Relaxed structures: amorphous Si58La28Y14 oxide

A learned potential made each cell by melting and quenching, and set its density. DFT then relaxed only the atoms.

A cell of the glass (La8O52Si17Y4), relaxed in r2SCAN:
81
Lattice="10.5441 0 0 0 10.5441 0 0 0 10.5441" pbc="T T T"
O 1.943 5.368 0.123
Si 4.496 8.546 0.052
O 3.961 7.013 0.214
O 6.471 2.717 0.342
Y 8.678 3.179 0.331
O 1.323 2.897 0.699
O 8.459 7.367 0.904
Si 5.105 2.025 0.985
Si 2.653 6.498 1.011
Si 7.158 8.217 1.21
Si 9.152 10.378 1.246
O 4.029 9.403 1.303
O 1.541 7.608 1.384
O 9.184 1.415 1.572
O 3.828 2.934 1.557
O 7.671 9.767 1.643
Y 1.993 9.771 1.929
Si 2.283 2.711 2.025
O 8.972 4.45 2.033
O 10.27 9.645 2.144
O 5.522 1.107 2.216
O 3.198 5.895 2.444
Y 10.115 7.343 2.43
O 6.263 7.838 2.483
O 1.793 1.31 2.65
O 1.845 3.781 3.18
Si 8.516 4.583 3.546
La 6.104 10.091 3.617
Si 2.198 5.31 3.651
O 0.862 6.169 3.819
O 8.356 6.189 3.849
O 6.971 4.032 3.867
La 10.127 1.643 4.052
La 5.348 6.404 4.219
O 1.859 9.218 4.274
O 9.685 8.305 4.423
O 7.643 1.466 4.451
O 4.415 8.506 4.511
O 9.478 3.81 4.575
O 3.808 0.409 4.803
Si 6.816 2.761 4.919
O 3.167 5.418 4.927
O 5.227 2.469 5.043
Si 8.551 7.357 5.024
Si 3.229 9.439 5.051
O 7.132 8.01 5.321
Si 4.099 1.632 5.863
O 2.837 2.482 6.329
O 5.476 5.393 6.292
La 0.962 7.405 6.262
O 9.839 1.78 6.357
O 7.219 3.337 6.428
O 9.133 6.688 6.395
O 3.019 9.213 6.687
O 1.04 5.246 6.842
Y 3.188 4.664 7.092
O 4.654 0.904 7.208
La 9.629 4.246 7.198
Si 6.331 4.517 7.323
O 5.518 8.184 7.477
O 3.123 6.877 7.645
O 8.113 10.465 7.588
Si 9.296 1.024 7.683
Si 3.953 8.243 7.738
La 7.664 7.933 7.975
O 5.253 3.633 8.139
O 7.49 5.292 8.134
O 0.176 0.428 8.282
O 10.466 8.373 8.411
La 6.328 1.529 8.647
La 2.666 1.101 8.717
O 8.709 2.179 8.724
O 2.173 3.439 8.841
O 3.855 9.082 9.171
Si 0.128 9.668 9.33
O 10.277 4.237 9.657
Si 1.283 4.034 10.05
O 4.49 1.276 10.186
O 1.431 10.029 10.224
O 9.309 9.969 10.22
O 6.163 8.448 10.424

A cell of the glass (La8O52Si17Y4), relaxed in r2SCAN:
81
Lattice="10.5441 0 0 0 10.5441 0 0 0 10.5441" pbc="T T T"
Si 0.922 3.932 0.081
O 6.272 5.508 0.265
O 0.973 5.514 0.442
La 9.162 7.896 0.537
O 10.163 9.939 0.484
La 4.963 10.304 0.473
O 2.248 3.139 0.554
Si 5.773 6.968 0.745
O 2.21 7.78 0.72
O 10.275 3.231 0.915
Si 8.692 3.446 1.111
O 6.877 8.077 1.116
Si 2.42 1.618 1.166
O 8.081 2.208 1.877
O 3.796 1.533 2.045
O 8.41 4.813 1.972
La 5.581 3.106 2.066
O 5.056 6.767 2.167
O 1.317 1.217 2.287
Si 2.452 8.052 2.3
La 9.62 0.493 2.485
O 3.508 9.233 2.484
O 6.429 -0.001 2.557
O 0.975 8.524 2.83
O 2.725 6.675 3.123
O 9.025 8.631 3.102
O 10.075 6.265 3.281
Si 8.75 5.305 3.499
Si 4.246 6.223 3.502
Si 10.306 7.817 3.646
O 4.596 4.699 3.711
La 6.637 8.37 3.699
Y 2.752 0.423 3.86
O 6.043 2.24 4.029
Si 6.503 0.721 4.06
O 7.512 6.122 4.092
O 9.191 4.017 4.386
O 8.052 0.466 4.554
O 4.845 7.13 4.715
O 0.393 0.079 4.807
O 5.486 10.258 4.917
O 3.004 2.031 5.116
O 0.15 7.968 5.219
O 2.506 9.382 5.609
Si 0.907 9.384 5.743
Si 9.081 3.932 6.031
La 5.88 5.383 6.144
Y 9.366 0.964 6.348
Si 3.624 2.366 6.537
O 8.06 2.786 6.485
O 0.001 3.33 6.515
O 8.659 5.378 6.544
O 4.842 3.431 6.629
O 7.381 8.525 6.741
Y 4.475 9.434 6.763
O 0.196 9.48 7.189
O 4.236 1.045 7.289
O 2.452 3.005 7.496
O 4.732 7.175 7.514
La 9.379 7.305 7.505
O 7.903 0.436 7.765
Si 0.904 2.857 7.819
O 0.408 1.365 8.147
Si 7.334 9.489 8.078
La 6.236 2.152 8.275
O 6.512 4.637 8.337
O 3.079 8.876 8.624
O 5.841 9.792 8.628
Si 3.875 7.469 8.826
O 0.598 3.881 9.048
O 8.368 8.789 9.102
O 2.805 6.272 9.19
Y 1.057 10.007 9.306
O 0.471 7.606 9.393
O 8.506 6.138 9.49
Si 7.346 5.054 9.617
O 7.958 3.645 10.218
Si 1.611 6.757 10.159
O 4.796 7.633 10.193
O 2.555 0.547 10.514
O 5.612 1.805 10.479

A cell of the glass (La8O50Si16Y4), relaxed in r2SCAN:
78
Lattice="10.4215 0 0 0 10.4215 0 0 0 10.4215" pbc="T T T"
O 4.118 3.966 0.109
O 1.773 5.74 0.111
Si 5.52 3.221 0.275
O 5.816 7.717 0.342
O 1.459 2.407 0.435
La 9.492 1.245 0.567
Si 7.972 4.901 0.575
O 9.337 9.199 0.787
O 8.837 3.557 0.974
O 5.591 0.098 1.244
O 1.272 8.039 1.402
La 2.326 4.167 1.687
O 5.677 2.699 1.834
Si 0.03 8.915 1.913
O 7.51 5.461 2.058
Si 5.038 1.223 2.28
O 0.416 0.015 2.362
O 3.499 1.425 2.547
La 6.144 7.353 2.56
O 3.882 6.754 2.71
O 8.161 1.532 2.948
O 0.308 4.373 3.129
O 9.776 8.02 3.094
Y 8.547 3.689 3.275
O 5.73 0.87 3.724
O 7.674 9.449 3.692
O 2.8 9.157 3.81
Y 1.863 0.619 3.863
Si 7.354 0.626 4.011
Si 3.416 7.684 3.971
O 2.283 3.004 4.175
Si 8.955 8.598 4.351
Si 0.817 3.629 4.49
O 4.879 7.889 4.731
O 10.093 2.535 4.76
O 2.275 6.867 4.854
O 7.048 3.868 4.951
O 8.132 7.317 4.972
La 4.722 2.907 5.229
O 9.896 9.36 5.378
O 7.418 0.824 5.597
O 0.923 4.712 5.719
O 3.598 4.837 5.997
Si 2.229 5.683 5.953
O 1.443 0.772 6.15
O 4.077 1.045 6.432
Si 7.2 4.177 6.577
Si 8 7.094 6.598
La 5.259 9.194 6.597
La 9.454 1.229 6.799
O 7.071 5.801 6.796
Si 2.698 0.53 7.147
Y 0.845 8.468 7.124
O 5.778 3.63 7.188
O 8.579 3.667 7.221
O 9.472 6.931 7.251
O 2.901 9.341 7.259
O 1.951 6.342 7.394
O 7.35 8.364 7.354
O 9.924 9.818 8.168
O 4.855 7.334 8.259
La 4.119 5.092 8.361
O 2.064 3.753 8.534
La 10.397 5.036 8.463
O 2.427 1.148 8.629
O 10.374 2.267 8.852
Si 1.548 2.385 9.224
O 5.089 9.726 9.22
O 0.599 7.67 9.286
Y 8.755 8.401 9.278
Si 4.726 8.142 9.652
O 7.577 0.123 9.787
O 5.604 1.883 9.774
O 8.711 5.948 10.023
Si 6.025 0.338 10.086
O 3.192 7.976 10.135
O 6.622 4.314 10.24
Si 1.711 7.356 10.42

A cell of the glass (La8O52Si17Y4), relaxed in r2SCAN:
81
Lattice="10.5441 0 0 0 10.5441 0 0 0 10.5441" pbc="T T T"
O 1.489 5.329 0.027
Si 6.277 7.817 0.135
O 6.68 1.14 0.344
O 4.639 7.849 0.281
O 5.335 3.998 0.596
O 2.586 9.377 0.773
O 4.235 1.496 1.071
O 0.315 7.839 1.061
O 6.952 8.431 1.419
O 1.696 2.69 1.48
La 2.46 6.786 1.484
Y 8.203 10.441 1.68
O 8.509 2.146 2.096
Y 6.123 2.62 2.16
O 0.198 10.167 2.188
Si 10.476 8.586 2.451
O 10.335 4.204 2.595
O 7.68 4.53 2.575
La 2.264 0.712 2.665
Si 1.368 3.72 2.696
O 2.356 4.978 2.69
Si 8.899 3.503 2.876
O 8.943 8.565 2.9
O 6.548 0.394 3.111
La 7.525 6.794 3.338
O 0.756 7.623 3.531
O 1.535 2.801 4.024
O 3.156 7.726 3.99
O 5.219 3.308 4.05
O 5.109 6.075 4.074
O 5.672 8.567 4.065
O 8.883 3.225 4.518
Si 6.107 10.161 4.454
Si 4.606 7.522 4.724
O 1.784 0.077 4.835
Si 1.756 7.274 4.773
Si 5.274 4.645 4.934
O 4.893 0.323 5.201
O 6.89 4.918 5.313
O 7.391 9.922 5.424
O 1.802 5.842 5.458
O 8.343 7.406 5.542
O 9.958 9.643 5.466
Si 7.959 3.754 5.762
Si 8.574 8.955 5.931
Si 0.973 9.783 5.894
O 1.547 8.255 6.042
La 0.832 3.69 6.098
O 4.352 4.49 6.245
O 4.519 7.465 6.292
O 7.17 2.608 6.547
La 4.814 2 6.717
O 9.044 4.462 6.737
O 2.373 2.162 7.472
O 1.041 10.276 7.461
Y 3.196 6.323 7.558
O 8.642 8.889 7.592
O 10.352 2.062 7.694
Si 1.16 1.256 8.097
O 1.488 4.907 8.115
La 8.339 6.291 8.099
O 7.227 0.484 8.301
La 8.269 2.546 8.754
O 6.814 4.426 8.795
Si 7.892 9.7 8.826
O 0.02 7.037 8.909
O 2.761 8.213 9.048
O 4.825 2.094 9.106
O 4.302 5.338 9.203
Si 0.489 5.504 9.303
O 6.869 8.47 9.297
O 9.63 4.697 9.376
O 1.37 0.943 9.655
O 4.652 10.166 9.714
Y 0.67 9.158 9.797
Si 5.727 4.933 9.889
O 9.004 9.922 10.014
La 2.882 3.229 10.077
Si 3.648 8.994 10.156
Si 5.155 1.061 10.318
O 6.595 6.242 10.471

A cell of the glass (La8O52Si17Y4), relaxed in r2SCAN:
81
Lattice="10.5441 0 0 0 10.5441 0 0 0 10.5441" pbc="T T T"
Si 0.715 2.739 0.245
O 10.366 6.256 0.178
La 1.314 9.595 0.189
Si 8.85 0.694 0.531
O 10.41 1.297 0.545
O 5.296 5.841 0.478
O 3.467 9.338 0.903
O 5.556 0.922 0.971
O 8.951 9.706 0.967
O 6.167 3.545 1.307
O 8.019 1.676 1.547
La 8.983 7.329 1.566
Si 6.448 1.978 1.789
O 0.776 3.356 1.771
O 0.567 8.178 2.032
O 2.497 5.27 2.489
La 4.737 5.401 2.726
O 5.367 7.988 2.717
Y 4.105 10.229 2.663
O 7.699 5.676 2.825
Si 1.117 4.57 2.893
O 10.248 5.452 3.001
O 1.855 9.98 3.266
O 3.456 1.729 3.408
O 6.067 1.828 3.391
Si 0.988 8.612 3.525
Si 8.818 4.949 3.732
La 0.864 1.604 3.974
O 8.765 3.388 4.051
O 1.953 7.49 4.228
Si 4.673 2.261 4.309
O 1.182 3.815 4.328
Si 5.43 8.005 4.327
O 10.193 8.665 4.474
O 9.481 0.448 4.594
O 4.848 3.841 4.591
O 4.407 6.778 4.841
O 4.818 9.408 4.799
O 6.844 7.528 4.94
O 8.808 5.695 5.237
Si 2.848 6.885 5.403
La 7.689 1.88 5.514
Si 9.343 9.643 5.59
O 4.871 1.478 5.698
Si 7.929 6.853 5.939
O 2.06 0.482 6.04
O 2.52 5.511 6.135
O 7.881 10.213 6.266
O 0.04 2.094 6.515
O 8.853 8.044 6.49
O 2.874 8.009 6.62
Y 4.041 10.259 6.749
O 10.309 10.005 6.938
Si 0.781 0.728 6.997
La 0.649 4.267 7.149
La 4.725 4.205 7.169
O 7.112 6.117 7.207
O 6.563 2.694 7.396
O 2.609 3.189 7.899
Si 2.777 7.28 8.126
O 9.407 5.95 8.335
O 4.122 6.443 8.401
O 1.363 6.47 8.428
Y 8.238 9.377 8.355
O 1.328 0.841 8.537
O 5.922 9.77 8.485
O 3.907 1.051 8.594
Si 7.806 6.072 8.716
Si 2.576 1.907 8.893
Y 6.031 1.435 9.138
O 2.819 8.598 9.053
Si 10.507 6.821 9.254
O 10.254 8.413 9.255
O 0.254 3.521 9.497
O 5.052 3.533 9.504
O 7.521 7.464 9.492
O 8.19 0.761 9.58
O 7.296 4.836 9.627
La 4.98 8.187 10.089
O 2.251 2.128 10.486
Si 5.92 4.468 10.463

A cell of the glass (La8O50Si16Y4), relaxed in r2SCAN:
78
Lattice="10.4215 0 0 0 10.4215 0 0 0 10.4215" pbc="T T T"
O 5.012 10.267 0.113
O 8 1.691 0.413
O 1.775 1.604 0.454
Si 1.54 8.411 0.504
O 5.548 5.067 0.719
Y 10.117 0.998 1.032
O 10.265 4.929 0.979
La 3.217 5.683 0.968
O 0.21 9.064 1.247
O 5.874 8.27 1.381
O 2.739 8.228 1.515
La 6.32 2.601 1.813
O 2.614 3.688 1.789
O 4.045 1.52 1.857
Si 2.503 2.089 1.883
O 7.94 4.482 2.109
Y 6.754 6.386 2.184
Si 9.513 4.256 2.275
O 9.875 2.703 2.47
O 8.657 7.498 2.509
Si 9.769 8.636 2.647
O 4.61 6.487 2.745
La 4.417 9.714 2.78
O 9.096 10.165 2.847
O 1.691 1.196 2.972
O 6.575 0.577 3.308
O 2.193 6.005 3.328
O 10.098 5.054 3.634
O 0.205 8.278 3.935
Si 7.912 0.001 4.036
O 5.756 3.591 3.975
Si 3.589 6.654 3.95
Si 1.183 5.146 4.302
O 6.808 5.968 4.484
O 3.366 8.145 4.459
O 1.818 3.726 4.676
La 0.461 1.824 4.827
O 7.702 9.06 4.873
O 8.469 1.171 5.037
Si 5.697 4.883 4.975
O 4.169 5.629 5.107
Y 8.753 7.103 5.127
O 4.537 0.387 5.319
O 1.115 6.006 5.668
Y 1.467 8.293 5.816
O 1.902 0.15 5.94
La 6.204 1.996 5.905
Si 3.395 0.517 6.446
O 5.698 4.178 6.433
O 9.923 8.304 6.586
O 0.64 3.095 6.975
La 2.817 4.568 6.974
O 3.59 1.999 7.138
O 7.636 6.993 7.125
O 8.942 4.789 7.261
O 2.647 7.451 7.558
La 8.271 9.328 7.701
O 3.723 9.917 7.769
O 7.351 1.305 8.01
Si 10.077 3.834 7.968
Si 7.985 5.827 8.141
Si 3.233 8.533 8.56
O 6.739 5.077 8.821
O 0.647 4.838 8.877
O 9.252 2.961 9.033
O 3.972 4.73 9.076
Si 8.366 1.586 9.243
O 9.472 0.373 9.303
O 8.966 6.306 9.421
O 6.962 8.702 9.403
O 4.419 7.942 9.506
La 3.756 1.41 9.559
Si 5.491 4.443 9.621
O 2.047 9.177 9.572
O 5.589 2.845 9.865
Si 10.362 5.771 10.035
Si 5.656 8.802 10.285
O 1.047 6.922 10.387
